Relaxed crystal structures

Re3AsS3 (R-3), relaxed in r2SCAN:
{"group": "R-3", "cell": {"a": 9.379, "c": 10.523}, "sites": [["Re", "18f", 0.0113, 0.1654, 0.396], ["S", "18f", 0.3124, 0.2832, 0.4098], ["As", "6c", 0, 0, 0.2035]]}

Re3SbS3 (R-3), relaxed in r2SCAN:
{"group": "R-3", "cell": {"a": 9.481, "c": 10.519}, "sites": [["Re", "18f", 0.0109, 0.1649, 0.3961], ["S", "18f", 0.3077, 0.2813, 0.4089], ["Sb", "6c", 0, 0, 0.1824]]}

Nb3PS3 (P63/m), relaxed in r2SCAN:
{"group": "P6_3/m", "cell": {"a": 9.607, "c": 3.44}, "sites": [["Nb", "6h", 0.4894, 0.1223, 0.25], ["P", "2c", "1/3", "2/3", 0.25], ["S", "6h", 0.3475, 0.2942, 0.25]]}

Y3PS3 (R3c), relaxed in r2SCAN:
{"group": "R3c", "cell": {"a": 11.906, "c": 7.201}, "sites": [["Y", "18b", 0.8372, 0.0384, 0.4167], ["P", "6a", 0, 0, 0.1518], ["S", "18b", 0.8802, 0.255, 0.6197]]}

Re3PS3 (P-1), relaxed in r2SCAN:
{"group": "P-1", "cell": {"a": 6.454, "b": 6.428, "c": 6.428, "alpha": 93.2, "beta": 94.16, "gamma": 93.59}, "sites": [["Re", "2i", 0.4096, 0.5506, 0.2275], ["Re", "2i", 0.2317, 0.4074, 0.5494], ["Re", "2i", 0.552, 0.231, 0.4059], ["P", "2i", 0.7263, 0.3789, 0.1289], ["S", "2i", 0.1254, 0.7234, 0.3782], ["S", "2i", 0.3764, 0.1273, 0.7286], ["S", "2i", 0.2196, 0.2183, 0.2142]]}

Re3PS3 (R-3), relaxed in r2SCAN:
{"group": "R-3", "cell": {"a": 9.323, "c": 10.607}, "sites": [["Re", "18f", 0.0112, 0.1657, 0.3966], ["S", "18f", 0.3149, 0.2849, 0.4104], ["P", "6c", 0, 0, 0.2186]]}

Lu3PS3 (Pmmm), relaxed in r2SCAN:
{"group": "Pmmm", "cell": {"a": 3.855, "b": 5.38, "c": 7.748}, "sites": [["Lu", "1c", 0, 0, 0.5], ["Lu", "2t", 0.5, 0.5, 0.2409], ["P", "1g", 0, 0.5, 0.5], ["S", "1e", 0, 0.5, 0], ["S", "2s", 0.5, 0, 0.2617]]}

Sc3AsS3 (Pc), relaxed in r2SCAN:
{"group": "Pc", "cell": {"a": 6.553, "b": 7.453, "c": 6.505, "beta": 110.47}, "sites": [["Sc", "2a", 0.988, 0.6363, 0.247], ["Sc", "2a", 0.4834, 0.3704, 0.2466], ["Sc", "2a", 0.4837, 0.8793, 0.2439], ["As", "2a", 0.2245, 0.3711, 0.49], ["S", "2a", 0.7319, 0.3821, -0.0115], ["S", "2a", 0.2535, 0.1294, -0.0094], ["S", "2a", 0.7172, 0.1291, 0.5022]]}

Lu3PS3 (Pm-3m), relaxed in r2SCAN:
{"group": "Pm-3m", "cell": {"a": 5.401}, "sites": [["Lu", "3c", 0, 0.5, 0.5], ["P", "1b", 0.5, 0.5, 0.5], ["S", "3d", 0.5, 0, 0]]}
